Relaxed point defects in CdIn4As4S (R3m)

Each is one defect in a periodic cell, named by the atoms that it adds and removes. Nearby atoms may have rearranged, and its site needn't be the most stable one. Unless it was free, the lattice is the bulk crystal's, which may come from another functional.

Ge in place of one In atom (As28Cd7GeIn27S7, charge -1), loosely relaxed in r2SCAN+rVV10:
70
Lattice="-8.5509 -7.4053 0 2.1377 -11.1079 0 0 -2.4684 17.4208" pbc="T T T"
Cd -2.113 -11.097 0.046
Cd -6.401 -11.098 0.055
Cd -4.265 -7.401 0.054
Cd -2.124 -3.685 0.053
S -6.396 -16.003 0.591
S -4.254 -12.33 0.937
S 0.019 -12.332 0.945
S -6.407 -8.627 0.941
S -4.253 -4.931 0.943
S 0.013 -4.93 0.935
S -2.129 -8.641 0.956
Ge -6.432 -16.055 3.146
In -4.301 -12.382 3.455
In 0.007 -12.312 3.471
In -2.116 -8.703 3.487
In -6.42 -8.572 3.466
In -4.268 -4.969 3.468
In 0.062 -4.965 3.456
As -4.343 -17.203 4.273
As -6.386 -13.705 4.264
As -2.119 -13.591 4.285
As -4.309 -9.901 4.285
As 0.091 -9.843 4.299
As -2.098 -6.202 4.274
As 0.016 -2.485 4.284
In -4.263 -17.292 6.904
In -6.404 -13.593 6.899
In -2.142 -13.583 6.93
In -4.285 -9.885 6.933
In -0.026 -9.902 6.926
In -2.124 -6.186 6.92
In 0.012 -2.472 6.928
As -6.404 -18.523 7.806
As -4.266 -14.831 7.809
As -6.407 -11.134 7.817
As -2.156 -11.134 7.836
As -4.257 -7.423 7.809
As 0.02 -7.431 7.8
As -2.125 -3.717 7.792
In -6.407 -18.513 10.446
In -4.274 -14.807 10.45
In -4.272 -7.408 10.446
In 0.005 -7.416 10.439
In -2.125 -3.7 10.433
In -6.41 -11.106 10.46
In -2.147 -11.118 10.474
As -6.401 -16.052 11.335
As -2.117 -16.044 11.309
As 0.013 -12.353 11.33
As -6.402 -8.645 11.338
As -2.131 -8.646 11.324
As 0.008 -4.957 11.32
As -4.276 -12.356 11.357
In -2.109 -16.026 13.948
In -6.406 -16.048 13.989
In -4.276 -12.343 14.003
In 0.008 -12.336 13.98
In -6.413 -8.634 13.988
In -2.154 -8.63 13.965
In 0.004 -4.958 13.964
As -4.231 -17.266 14.814
As -0.012 -9.866 14.82
As 0.01 -2.502 14.823
As -6.405 -13.59 14.874
As -2.119 -13.58 14.864
As -4.269 -9.879 14.871
As -2.129 -6.177 14.867
Cd -4.21 -17.242 17.408
Cd -8.54 -9.882 17.417
Cd -0.037 -9.847 17.416

Ge in place of one In atom (As64Cd16GeIn63S16, charge +1), relaxed in r2SCAN+rVV10:
160
Lattice="-17.1018 0 0 -8.5509 -14.8106 0 -8.5509 4.9369 17.4208" pbc="T T T"
Cd -23.507 -11.106 0.022
Cd -10.693 -11.103 0.021
Cd -21.389 -7.403 0.039
Cd -12.811 -7.395 0.041
Cd -8.549 -7.402 0.027
Cd -19.236 -3.715 0.023
Cd -14.958 -3.71 0.02
Cd -10.679 -3.703 0.028
Cd -6.412 -3.707 0.029
Cd -17.096 -0.002 0.029
Cd -12.812 0.004 0.021
Cd -8.543 -0.014 0.039
Cd -4.275 0 0.025
S -21.334 -12.319 0.873
S -17.099 -12.348 0.908
S -12.864 -12.322 0.873
S -8.551 -12.337 0.909
S -19.241 -8.639 0.908
S -14.957 -8.638 0.908
S -10.684 -8.639 0.922
S -6.417 -8.643 0.921
S -17.096 -4.986 0.871
S -12.819 -4.932 0.923
S -8.547 -4.939 0.923
S -4.275 -4.94 0.922
S -14.949 -1.239 0.909
S -10.683 -1.237 0.922
S -6.406 -1.241 0.922
S -2.139 -1.244 0.91
In -25.655 -12.334 3.418
In -21.368 -12.333 3.388
In -17.102 -12.342 3.423
In -12.838 -12.336 3.388
In -23.52 -8.638 3.428
In -19.24 -8.637 3.423
In -14.962 -8.637 3.423
In -10.687 -8.636 3.428
In -21.38 -4.936 3.428
In -17.1 -4.949 3.387
In -12.823 -4.932 3.429
In -8.552 -4.936 3.427
In -19.244 -1.238 3.419
In -14.958 -1.235 3.418
In -10.688 -1.235 3.428
In -6.412 -1.238 3.428
As -23.507 -13.568 4.253
As -19.243 -13.573 4.27
As -14.963 -13.576 4.271
As -10.699 -13.571 4.254
As -21.378 -9.873 4.271
As -17.101 -9.872 4.273
As -12.826 -9.876 4.27
As -8.552 -9.868 4.297
As -19.236 -6.168 4.271
As -14.964 -6.168 4.271
As -10.687 -6.169 4.29
As -6.416 -6.17 4.288
As -17.1 -2.479 4.253
As -12.822 -2.468 4.296
As -8.551 -2.47 4.289
As -4.279 -2.471 4.294
In -25.651 -9.86 6.949
In -21.376 -9.876 6.921
In -17.1 -9.873 6.924
In -12.825 -9.879 6.92
In -23.512 -6.171 6.935
In -19.233 -6.167 6.921
In -14.965 -6.168 6.92
In -10.686 -6.172 6.937
In -21.386 -2.475 6.947
In -17.1 -2.469 6.906
In -12.815 -2.473 6.949
In -8.55 -2.471 6.936
In -19.242 1.236 6.907
In -14.963 1.238 6.906
In -10.693 1.237 6.92
In -6.411 1.235 6.92
As -27.789 -11.11 7.8
As -23.512 -11.109 7.8
As -19.239 -11.107 7.799
As -14.963 -11.109 7.799
As -25.65 -7.385 7.845
As -21.371 -7.405 7.794
As -17.099 -7.404 7.799
As -12.828 -7.409 7.794
As -23.529 -3.712 7.843
As -19.235 -3.7 7.801
As -14.966 -3.702 7.8
As -10.672 -3.713 7.844
As -21.377 0.002 7.799
As -17.102 0.002 7.78
As -12.829 0.004 7.8
As -8.553 0.003 7.793
In -27.787 -11.123 10.444
In -23.51 -11.119 10.445
In -19.239 -11.106 10.445
In -14.962 -11.111 10.445
In -21.36 -7.407 10.438
In -17.097 -7.403 10.445
In -12.833 -7.416 10.438
In -19.224 -3.692 10.445
In -14.975 -3.698 10.444
In -21.365 0.01 10.444
In -17.099 0.002 10.431
In -12.839 0.009 10.444
In -8.554 0.012 10.437
In -25.646 -7.414 10.497
In -23.505 -3.697 10.495
In -10.696 -3.7 10.495
As -27.795 -8.648 11.315
As -23.496 -8.644 11.317
As -19.231 -8.64 11.325
As -14.964 -8.644 11.325
As -21.363 -4.939 11.315
As -17.1 -4.94 11.333
As -12.836 -4.946 11.314
As -23.515 -1.22 11.313
As -19.234 -1.228 11.322
As -14.967 -1.233 11.322
As -10.692 -1.222 11.315
As -21.377 2.472 11.332
As -17.096 2.465 11.323
As -12.82 2.471 11.332
As -8.551 2.472 11.325
As -25.651 -4.937 11.479
In -27.74 -8.641 13.95
In -12.81 -4.913 13.948
In -23.5 -1.261 13.947
In -10.712 -1.266 13.95
In -23.531 -8.633 13.953
In -19.231 -8.635 13.971
In -14.954 -8.642 13.97
Ge -25.651 -4.934 13.968
In -21.392 -4.895 13.95
In -17.102 -4.936 13.979
In -19.228 -1.221 13.967
In -14.974 -1.231 13.967
In -21.371 2.473 13.978
In -17.092 2.46 13.968
In -12.822 2.467 13.978
In -8.55 2.466 13.97
As -21.381 -9.851 14.848
As -29.899 -9.845 14.845
As -19.269 -6.165 14.845
As -14.935 -6.171 14.845
As -27.667 -6.101 14.78
As -23.63 -6.095 14.782
As -25.655 -2.606 14.78
As -23.523 1.212 14.843
As -10.673 1.206 14.846
As -25.635 -9.883 14.861
As -17.094 -9.874 14.851
As -21.367 -2.452 14.864
As -17.103 -2.468 14.852
As -12.839 -2.468 14.861
As -19.234 1.241 14.853
As -14.957 1.233 14.854
Cd -27.741 -6.142 17.416
Cd -23.559 -6.145 17.417
Cd -25.649 -2.525 17.415

Ge in place of one In atom (As28Cd7GeIn27S7, atomic moments summing to 0.6 μB), relaxed in HSE06:
70
Lattice="-8.5509 -7.4053 0 2.1377 -11.1079 0 0 -2.4684 17.4208" pbc="T T T"
Cd -4.287 -14.81 0.005
Cd -6.406 -11.147 0.001
Cd -2.126 -11.097 0.018
Cd -4.277 -7.414 0.016
Cd 0.024 -7.395 0.006
Cd -2.148 -3.706 0.015
Cd 0.003 -0.017 0.019
S -6.409 -16.056 0.915
S -4.261 -12.341 0.908
S -0.001 -12.345 0.917
S -6.41 -8.673 0.899
S -2.119 -8.627 0.91
S -4.287 -4.941 0.91
S -0.001 -4.932 0.91
In -6.425 -16.032 3.42
In -4.285 -12.328 3.414
In -0.013 -12.333 3.421
In -6.425 -8.638 3.404
In -2.139 -8.617 3.414
In -4.296 -4.926 3.414
In -0.014 -4.918 3.419
As -6.418 -13.567 4.271
As -2.146 -13.573 4.276
As -4.272 -9.866 4.265
As -0.003 -9.87 4.28
As -6.423 -6.176 4.271
As -2.144 -6.157 4.273
As -0.005 -2.46 4.283
In -4.284 -17.278 6.919
In -6.422 -13.573 6.921
In -2.149 -13.587 6.925
In -4.277 -9.871 6.916
In -0.005 -9.871 6.927
In -2.14 -6.174 6.923
In -0.003 -2.453 6.936
As -6.411 -18.505 7.822
As -4.285 -14.82 7.803
As -6.409 -11.109 7.797
As -2.135 -11.118 7.793
As -4.277 -7.409 7.794
As 0.004 -7.412 7.805
As -2.133 -3.707 7.794
In -6.417 -11.097 10.442
In -2.139 -11.104 10.438
In -4.277 -7.396 10.439
In -2.137 -3.695 10.438
In -6.413 -18.486 10.473
In -4.287 -14.813 10.455
In 0 -7.409 10.46
As -2.131 -16.041 11.318
As -4.273 -12.345 11.309
As 0.009 -12.34 11.316
As -6.407 -8.634 11.32
As -2.138 -8.646 11.319
As 0.006 -4.94 11.314
As -6.412 -16.029 11.433
In -4.277 -12.366 13.946
Ge -6.416 -16.038 13.97
In -2.142 -16.008 13.962
In 0.047 -12.323 13.96
In -2.148 -8.656 13.964
In -6.425 -8.612 13.964
In -0.008 -4.979 13.953
As -4.343 -17.211 14.807
As -6.398 -13.689 14.801
As -2.106 -13.545 14.837
As -4.298 -9.898 14.837
As 0.096 -9.815 14.806
As -2.151 -6.192 14.834
As 0.023 -2.505 14.839

Ge in place of one In atom (As28Cd7GeIn27S7, charge -1), relaxed in HSE06:
70
Lattice="-8.5509 -7.4053 0 2.1377 -11.1079 0 0 -2.4684 17.4208" pbc="T T T"
Cd -4.245 -14.836 0.009
Cd -6.386 -11.128 0
Cd -2.12 -11.098 0.005
Cd -8.524 -7.412 0.003
Cd -4.263 -7.414 0.008
Cd 0.015 -7.429 0.009
S -6.393 -16.05 0.926
S -4.249 -12.342 0.905
S 0.017 -12.338 0.892
S -6.398 -8.654 0.908
S -2.13 -8.642 0.931
S -4.243 -4.943 0.923
S 0.025 -4.937 0.895
In -6.419 -16.011 3.427
In -4.276 -12.306 3.405
In 0.001 -12.314 3.392
In -6.418 -8.612 3.409
In -2.143 -8.606 3.429
In -4.29 -4.905 3.418
In -0.007 -4.902 3.396
As -4.28 -17.261 4.284
As -6.412 -13.54 4.264
As -2.132 -13.543 4.262
As -4.274 -9.851 4.283
As 0.002 -9.857 4.277
As -2.141 -6.135 4.264
As 0.001 -2.446 4.271
In -4.289 -17.272 6.928
In -6.422 -13.573 6.914
In -2.132 -13.58 6.906
In -4.278 -9.877 6.93
In -0.002 -9.872 6.923
In -2.155 -6.172 6.907
In 0 -2.467 6.923
As -6.413 -18.518 7.806
As -4.27 -14.803 7.778
As -6.409 -11.113 7.806
As -2.129 -11.117 7.798
As -4.285 -7.407 7.799
As -0.009 -7.403 7.772
As -2.131 -3.707 7.8
In -4.29 -14.816 10.428
In -2.133 -11.103 10.448
In 0.011 -7.417 10.425
In -6.41 -18.463 10.453
In -6.412 -11.093 10.456
In -4.271 -7.399 10.451
In -2.13 -3.694 10.451
As -2.131 -16.038 11.318
As -4.266 -12.349 11.309
As 0.022 -12.332 11.317
As -6.413 -8.623 11.324
As -2.126 -8.642 11.325
As 0.015 -4.949 11.311
As -6.407 -16.012 11.384
Ge -6.405 -16.044 13.971
In -2.105 -16.039 13.973
In -4.261 -12.375 13.951
In 0.037 -12.313 13.97
In -2.145 -8.67 13.984
In -6.416 -8.597 13.981
In 0.051 -4.971 13.955
As -4.292 -17.215 14.833
As -6.368 -13.657 14.822
As -2.095 -13.568 14.83
As -4.306 -9.906 14.833
As 0.068 -9.826 14.831
As -2.092 -6.189 14.819
As 0.023 -2.489 14.828
Cd -2.12 -6.178 17.415

Se in place of one As atom (As27Cd7In28S7Se, charge -1), relaxed in r2SCAN+rVV10:
70
Lattice="-8.5509 -7.4053 0 2.1377 -11.1079 0 0 -2.4684 17.4208" pbc="T T T"
Cd -4.247 -14.841 0.052
Cd -6.363 -11.122 0.056
Cd -2.082 -11.109 0.074
Cd -4.233 -7.462 0.05
Cd -2.084 -3.765 0.097
S -6.375 -16.182 0.736
S 0.015 -12.404 0.942
S -4.26 -4.984 0.92
S 0.089 -5.009 0.883
S -4.24 -12.371 0.964
S -6.382 -8.67 0.951
S -2.076 -8.634 0.951
In -6.768 -15.912 3.224
In 0.399 -6.033 3.184
In -4.385 -4.994 3.428
In 0.098 -12.473 3.488
In -4.083 -12.135 3.456
In -6.648 -8.602 3.486
In -2.154 -8.508 3.499
As -4.537 -17.148 4.186
As -4.318 -9.665 4.248
As -2.073 -6.008 4.239
As -0.01 -2.807 4.168
As -2.129 -13.619 4.277
As -0.109 -9.987 4.259
Se -6.313 -12.432 4.772
In -4.365 -17.241 6.837
In -0.012 -2.443 6.771
In -2.149 -13.54 6.922
In -0.019 -9.874 6.88
In -4.334 -9.821 6.899
In -2.173 -6.105 6.869
In -6.393 -13.465 7.181
As -0.027 -7.389 7.742
As -4.321 -7.337 7.748
As -6.437 -18.523 7.788
As -4.256 -14.815 7.828
As -2.179 -11.067 7.787
As -2.123 -3.657 7.792
As -6.453 -10.972 7.953
In -6.429 -18.495 10.431
In -2.167 -11.079 10.43
In -0.012 -7.39 10.394
In -4.3 -7.349 10.404
In -2.141 -3.679 10.429
In -4.27 -14.792 10.468
In -6.428 -11.02 10.561
As -6.417 -16.028 11.305
As -4.278 -12.327 11.346
As -0.014 -12.326 11.3
As -2.157 -8.606 11.287
As -0.004 -4.941 11.32
As -2.119 -16.023 11.357
As -6.409 -8.555 11.387
In 0.004 -12.35 13.945
In -2.15 -8.617 13.94
In -6.404 -16.024 13.954
In -2.112 -16.03 14.012
In -4.261 -12.338 13.989
In -6.403 -8.604 14.029
In 0.001 -4.964 13.964
As 0.005 -9.878 14.762
As 0.011 -2.496 14.807
As -4.26 -17.246 14.874
As -6.39 -13.577 14.866
As -2.114 -13.566 14.887
As -4.254 -9.875 14.862
As -2.117 -6.187 14.898
Cd 0.054 -9.917 17.343
Cd 0.026 -2.617 17.401

Se in place of one As atom (As63Cd16In64S16Se, charge +1), relaxed in r2SCAN+rVV10:
160
Lattice="-17.1018 0 0 -8.5509 -14.8106 0 -8.5509 4.9369 17.4208" pbc="T T T"
Cd -23.499 -11.103 0.043
Cd -19.231 -11.105 0.029
Cd -14.967 -11.106 0.029
Cd -10.701 -11.103 0.046
Cd -21.375 -7.407 0.031
Cd -17.099 -7.413 0.031
Cd -12.823 -7.406 0.032
Cd -8.548 -7.403 0.031
Cd -19.234 -3.72 0.046
Cd -14.963 -3.718 0.046
Cd -10.682 -3.706 0.032
Cd -6.414 -3.707 0.031
Cd -12.811 0.009 0.045
Cd -8.548 -0.001 0.031
Cd -4.286 0.006 0.046
Cd -17.1 -0.001 0.112
S -21.369 -12.34 0.926
S -17.099 -12.346 0.918
S -12.83 -12.343 0.926
S -8.549 -12.348 0.904
S -19.238 -8.641 0.919
S -14.96 -8.642 0.919
S -10.684 -8.64 0.922
S -6.412 -8.641 0.921
S -17.098 -4.947 0.927
S -12.822 -4.938 0.922
S -8.548 -4.94 0.927
S -4.274 -4.939 0.922
S -14.964 -1.233 0.903
S -10.685 -1.238 0.922
S -6.413 -1.24 0.923
S -2.133 -1.235 0.904
In -25.654 -12.343 3.426
In -21.373 -12.337 3.432
In -17.104 -12.34 3.421
In -12.834 -12.338 3.432
In -23.514 -8.635 3.428
In -19.24 -8.638 3.421
In -14.967 -8.639 3.421
In -10.692 -8.635 3.429
In -21.38 -4.939 3.428
In -17.103 -4.942 3.434
In -12.826 -4.939 3.429
In -8.552 -4.935 3.433
In -19.239 -1.232 3.427
In -14.967 -1.232 3.426
In -10.687 -1.233 3.428
In -6.418 -1.233 3.429
As -23.513 -13.574 4.274
As -19.237 -13.575 4.28
As -14.969 -13.576 4.28
As -10.693 -13.574 4.275
As -21.377 -9.869 4.28
As -17.103 -9.873 4.275
As -12.829 -9.87 4.279
As -8.552 -9.873 4.272
As -19.243 -6.173 4.281
As -14.963 -6.174 4.281
As -10.689 -6.17 4.29
As -6.415 -6.17 4.289
As -17.103 -2.471 4.275
As -12.828 -2.468 4.272
As -8.553 -2.468 4.29
As -4.277 -2.467 4.273
In -25.652 -9.878 6.924
In -21.381 -9.873 6.926
In -17.102 -9.874 6.919
In -12.822 -9.874 6.925
In -23.515 -6.17 6.937
In -19.241 -6.168 6.926
In -14.962 -6.168 6.926
In -10.687 -6.17 6.938
In -21.374 -2.466 6.925
In -17.101 -2.465 6.926
In -12.829 -2.467 6.924
In -8.551 -2.47 6.938
In -19.236 1.233 6.926
In -14.967 1.232 6.926
In -10.69 1.231 6.926
In -6.411 1.23 6.925
As -27.79 -11.111 7.8
As -23.514 -11.111 7.8
As -19.238 -11.108 7.798
As -14.964 -11.108 7.794
As -25.651 -7.412 7.806
As -21.373 -7.408 7.806
As -17.102 -7.407 7.798
As -12.83 -7.408 7.806
As -23.509 -3.699 7.809
As -19.237 -3.701 7.799
As -14.966 -3.702 7.799
As -10.694 -3.7 7.809
As -21.375 0.001 7.8
As -17.101 0 7.802
As -12.828 0.001 7.799
As -8.55 0.004 7.807
In -27.78 -11.107 10.445
In -23.522 -11.108 10.445
In -19.26 -11.121 10.437
In -14.94 -11.122 10.434
In -21.388 -7.398 10.45
In -17.102 -7.38 10.437
In -12.814 -7.399 10.45
In -19.244 -3.694 10.444
In -14.96 -3.695 10.444
In -21.371 -0.007 10.445
In -17.101 0 10.447
In -12.831 -0.009 10.444
In -25.651 -7.403 10.455
In -23.515 -3.701 10.457
In -10.689 -3.703 10.457
In -8.551 -0.013 10.451
As -27.788 -8.645 11.329
As -23.514 -8.646 11.33
As -19.23 -8.646 11.309
As -14.973 -8.647 11.307
As -25.652 -4.936 11.327
As -21.371 -4.934 11.33
As -17.102 -4.924 11.318
As -12.832 -4.935 11.33
As -23.509 -1.229 11.33
As -19.235 -1.232 11.326
As -14.967 -1.233 11.326
As -10.693 -1.231 11.331
As -21.363 2.462 11.319
As -17.1 2.464 11.326
As -12.836 2.46 11.319
As -8.548 2.48 11.31
In -19.34 -8.577 13.934
In -14.86 -8.58 13.932
In -8.546 2.35 13.936
In -27.777 -8.629 13.973
In -23.522 -8.634 13.975
In -25.65 -4.932 13.971
In -21.39 -4.929 13.974
In -17.102 -4.914 13.955
In -12.816 -4.932 13.975
In -23.513 -1.242 13.975
In -19.237 -1.232 13.969
In -14.964 -1.234 13.969
In -10.686 -1.246 13.975
In -21.352 2.459 13.957
In -17.097 2.468 13.968
In -12.842 2.456 13.955
Se -17.099 -9.879 14.836
As -29.916 -9.891 14.866
As -25.65 -9.88 14.857
As -21.382 -9.892 14.867
As -27.786 -6.167 14.857
As -23.516 -6.171 14.857
As -19.231 -6.151 14.868
As -14.975 -6.152 14.866
As -25.649 -2.467 14.859
As -21.369 -2.463 14.859
As -17.101 -2.462 14.857
As -12.831 -2.465 14.858
As -23.489 1.237 14.868
As -19.229 1.232 14.858
As -14.966 1.23 14.857
As -10.706 1.234 14.867

Se in place of one As atom (As27Cd7In28S7Se, charge +1), relaxed in HSE06:
70
Lattice="-8.5509 -7.4053 0 2.1377 -11.1079 0 0 -2.4684 17.4208" pbc="T T T"
Cd -4.278 -14.822 0.039
Cd -2.133 -11.1 0.036
Cd 2.127 -11.111 0.039
Cd -4.26 -7.402 0.034
Cd 0.01 -7.42 0.039
Cd -2.142 -3.696 0.036
Cd -6.413 -11.105 0.099
S -6.409 -16.053 0.924
S -4.28 -12.341 0.903
S -0.003 -12.344 0.924
S -6.409 -8.648 0.903
S -2.132 -8.639 0.923
S -4.273 -4.939 0.919
S 0.008 -4.934 0.901
In -6.424 -16.041 3.43
In -4.287 -12.332 3.422
In -0.01 -12.333 3.429
In -6.422 -8.637 3.421
In -2.143 -8.629 3.429
In -4.284 -4.93 3.424
In -0.003 -4.925 3.419
As -6.415 -13.578 4.272
As -2.143 -13.577 4.269
As -4.275 -9.874 4.27
As -0.004 -9.875 4.281
As -6.414 -6.177 4.267
As -2.134 -6.166 4.267
As -0.002 -2.469 4.273
In -4.282 -17.279 6.915
In -6.42 -13.57 6.922
In -2.145 -13.572 6.917
In -4.282 -9.869 6.921
In -0.012 -9.869 6.927
In -2.141 -6.162 6.915
In -0.005 -2.459 6.922
As -6.414 -18.512 7.794
As -4.275 -14.817 7.784
As -6.413 -11.109 7.793
As -2.142 -11.116 7.796
As -4.272 -7.407 7.784
As 0 -7.407 7.791
As -2.135 -3.704 7.791
In -6.424 -18.507 10.434
In -4.262 -14.816 10.423
In -6.419 -11.086 10.432
In -2.14 -11.109 10.437
In -4.277 -7.399 10.423
In -0.02 -7.41 10.43
In -2.137 -3.691 10.433
As -2.123 -16.05 11.309
As -6.408 -16.034 11.3
As -4.285 -12.355 11.301
As 0.004 -12.345 11.321
As -6.411 -8.629 11.307
As -2.144 -8.65 11.31
As 0.013 -4.947 11.303
In -6.411 -16.148 13.919
In -2.129 -16.037 13.943
In -4.181 -12.286 13.92
In -2.152 -8.65 13.944
In -6.42 -8.618 13.94
In -0.106 -4.877 13.924
In 0.005 -12.331 13.961
Se -6.41 -13.577 14.822
As -4.251 -17.27 14.856
As -2.121 -13.588 14.854
As -4.293 -9.867 14.852
As -0.007 -9.87 14.857
As -2.141 -6.2 14.853
As 0.018 -2.458 14.856

Se in place of one As atom (As27Cd7In28S7Se, atomic moments summing to 0.6 μB), relaxed in HSE06:
70
Lattice="-8.5509 -7.4053 0 2.1377 -11.1079 0 0 -2.4684 17.4208" pbc="T T T"
Cd -4.278 -14.82 0.037
Cd -2.13 -11.102 0.034
Cd 2.13 -11.111 0.034
Cd -4.257 -7.397 0.034
Cd 0.012 -7.411 0.036
Cd -2.146 -3.694 0.033
Cd -6.411 -11.113 0.1
S -6.412 -16.043 0.912
S -4.273 -12.335 0.91
S 0.004 -12.337 0.926
S -6.406 -8.638 0.901
S -2.131 -8.63 0.913
S -4.277 -4.931 0.918
S 0.004 -4.926 0.908
In -6.427 -16.029 3.423
In -4.29 -12.322 3.427
In -0.014 -12.317 3.434
In -6.426 -8.621 3.418
In -2.151 -8.615 3.423
In -4.285 -4.917 3.426
In -0.007 -4.915 3.426
As -4.28 -17.266 4.27
As -6.416 -13.565 4.28
As -2.143 -13.561 4.276
As -4.284 -9.855 4.268
As -0.011 -9.852 4.279
As -2.138 -6.153 4.278
As -0.006 -2.448 4.272
In -4.28 -17.289 6.917
In -6.422 -13.577 6.925
In -2.148 -13.578 6.919
In -4.286 -9.876 6.915
In -0.014 -9.88 6.924
In -2.137 -6.172 6.922
In -0.008 -2.462 6.918
As -6.415 -18.514 7.799
As -4.277 -14.821 7.789
As -6.419 -11.108 7.79
As -2.147 -11.114 7.794
As -4.268 -7.411 7.792
As 0.002 -7.413 7.802
As -2.137 -3.702 7.786
In -6.423 -18.511 10.438
In -4.266 -14.813 10.427
In -6.422 -11.09 10.43
In -2.142 -11.118 10.434
In -4.276 -7.403 10.429
In -0.02 -7.41 10.439
In -2.139 -3.694 10.428
As -6.41 -16.034 11.308
As -2.128 -16.047 11.31
As -4.287 -12.349 11.307
As 0.004 -12.346 11.325
As -2.142 -8.655 11.317
As -6.409 -8.632 11.315
As 0.007 -4.941 11.305
In -6.417 -16.157 13.923
In -2.137 -16.042 13.944
In -4.187 -12.307 13.93
In -2.153 -8.656 13.948
In -6.411 -8.627 13.945
In -0.102 -4.898 13.931
In 0.017 -12.342 13.963
Se -6.413 -13.588 14.831
As -4.26 -17.273 14.857
As -2.109 -13.589 14.855
As -4.285 -9.874 14.856
As -0.01 -9.874 14.858
As -2.156 -6.202 14.854
As 0.03 -2.466 14.857

Mo in place of one In atom (As28Cd7In27MoS7, charge +3), relaxed in r2SCAN+rVV10:
70
Lattice="-8.5509 -7.4053 0 2.1377 -11.1079 0 0 -2.4684 17.4208" pbc="T T T"
Cd -6.406 -11.157 0.016
Cd -4.298 -14.79 0.109
Cd -2.105 -11.081 0.079
Cd -4.284 -7.409 0.083
Cd 0.04 -7.378 0.076
Cd -2.165 -3.686 0.068
Cd -0.002 -0.04 0.119
S -6.411 -16.061 0.894
S -4.258 -12.328 0.88
S -0.008 -12.349 0.939
S -6.404 -8.703 0.877
S -2.099 -8.601 0.877
S -4.309 -4.933 0.888
S -0.005 -4.922 0.879
In -6.421 -16.04 3.431
In -4.285 -12.334 3.418
In -6.42 -8.662 3.406
In -2.126 -8.617 3.408
In -4.291 -4.931 3.423
In -0.004 -4.924 3.419
In -0.017 -12.342 3.459
As -4.258 -9.872 4.239
As -6.415 -6.195 4.241
As -6.414 -13.579 4.262
As -2.155 -13.59 4.281
As -0.001 -9.874 4.275
As -2.132 -6.166 4.265
As -0.003 -2.47 4.278
In -4.27 -17.286 6.886
In -6.423 -13.565 6.91
In -2.162 -13.593 6.929
In -4.271 -9.867 6.889
In -0.01 -9.872 6.919
In -2.117 -6.173 6.919
In -0.008 -2.453 6.926
As -6.405 -18.493 7.806
As -4.306 -14.841 7.807
As -6.408 -11.099 7.773
As -2.144 -11.125 7.779
As -4.259 -7.409 7.772
As 0.026 -7.424 7.83
As -2.136 -3.708 7.787
In -6.4 -18.539 10.43
In -4.258 -14.797 10.433
In -6.427 -11.08 10.395
In -2.141 -11.14 10.403
In -4.249 -7.389 10.399
In -2.143 -3.697 10.41
In -0.038 -7.389 10.466
As -2.134 -16.043 11.311
As -4.306 -12.338 11.296
As 0.013 -12.333 11.314
As -2.143 -8.687 11.308
As -6.381 -8.614 11.304
As 0.013 -4.92 11.315
As -6.413 -16.05 11.575
In -2.115 -15.949 13.928
In 0.076 -12.416 13.93
In -4.23 -12.326 13.908
In -6.418 -8.678 13.919
In -2.19 -8.628 13.925
In -0.1 -4.918 13.933
Mo -6.414 -16.036 14.001
As -6.432 -13.728 14.705
As -4.448 -17.159 14.812
As 0.173 -9.788 14.767
As -2.109 -13.51 14.889
As -4.298 -9.894 14.894
As -2.192 -6.19 14.88
As 0.049 -2.487 14.928

Mo in place of one In atom (As28Cd7In27MoS7, charge +1, atomic moments summing to 1.7 μB), relaxed in r2SCAN+rVV10:
70
Lattice="-8.5509 -7.4053 0 2.1377 -11.1079 0 0 -2.4684 17.4208" pbc="T T T"
Cd -4.304 -14.788 0.011
Cd -6.41 -11.132 0.014
Cd -2.125 -11.09 0.04
Cd -4.284 -7.403 0.035
Cd 0.027 -7.385 0.019
Cd -2.151 -3.696 0.027
Cd -0.002 -0.016 0.055
S -6.41 -16.054 0.907
S -4.264 -12.332 0.905
S -0.005 -12.347 0.923
S -6.409 -8.673 0.897
S -2.114 -8.611 0.886
S -4.308 -4.927 0.885
S -0.006 -4.927 0.905
In -6.421 -16.037 3.42
In -4.286 -12.333 3.42
In -0.015 -12.338 3.434
In -6.421 -8.645 3.412
In -2.136 -8.62 3.403
In -4.293 -4.928 3.405
In -0.009 -4.923 3.422
As -6.416 -13.578 4.273
As -2.149 -13.586 4.281
As -4.266 -9.869 4.257
As -0.003 -9.872 4.271
As -6.416 -6.181 4.262
As -2.141 -6.166 4.27
As -0.003 -2.465 4.284
In -4.275 -17.279 6.911
In -6.421 -13.57 6.924
In -2.156 -13.584 6.933
In -4.274 -9.866 6.909
In -0.005 -9.871 6.919
In -2.129 -6.171 6.927
In -0.005 -2.451 6.936
As -6.407 -18.499 7.818
As -4.292 -14.828 7.819
As -6.407 -11.105 7.787
As -2.135 -11.118 7.787
As -4.265 -7.409 7.79
As 0.015 -7.42 7.823
As -2.135 -3.707 7.789
In -6.421 -11.096 10.428
In -2.138 -11.11 10.427
In -4.27 -7.392 10.432
In -2.138 -3.693 10.426
In -6.413 -18.507 10.464
In -4.276 -14.807 10.465
In -0.01 -7.402 10.473
As -2.126 -16.043 11.316
As -4.279 -12.337 11.3
As 0.006 -12.345 11.312
As -2.141 -8.657 11.314
As -6.398 -8.635 11.307
As 0.003 -4.931 11.311
As -6.412 -16.045 11.478
In -4.267 -12.358 13.931
In 0.062 -12.372 13.947
In -6.418 -8.633 13.939
In -0.028 -4.961 13.945
Mo -6.431 -16.024 13.976
In -2.129 -16.001 13.951
In -2.141 -8.669 13.951
As -4.399 -17.187 14.789
As -6.41 -13.682 14.791
As 0.126 -9.839 14.799
As -2.165 -6.2 14.848
As -2.109 -13.537 14.857
As -4.295 -9.896 14.854
As 0.046 -2.501 14.874
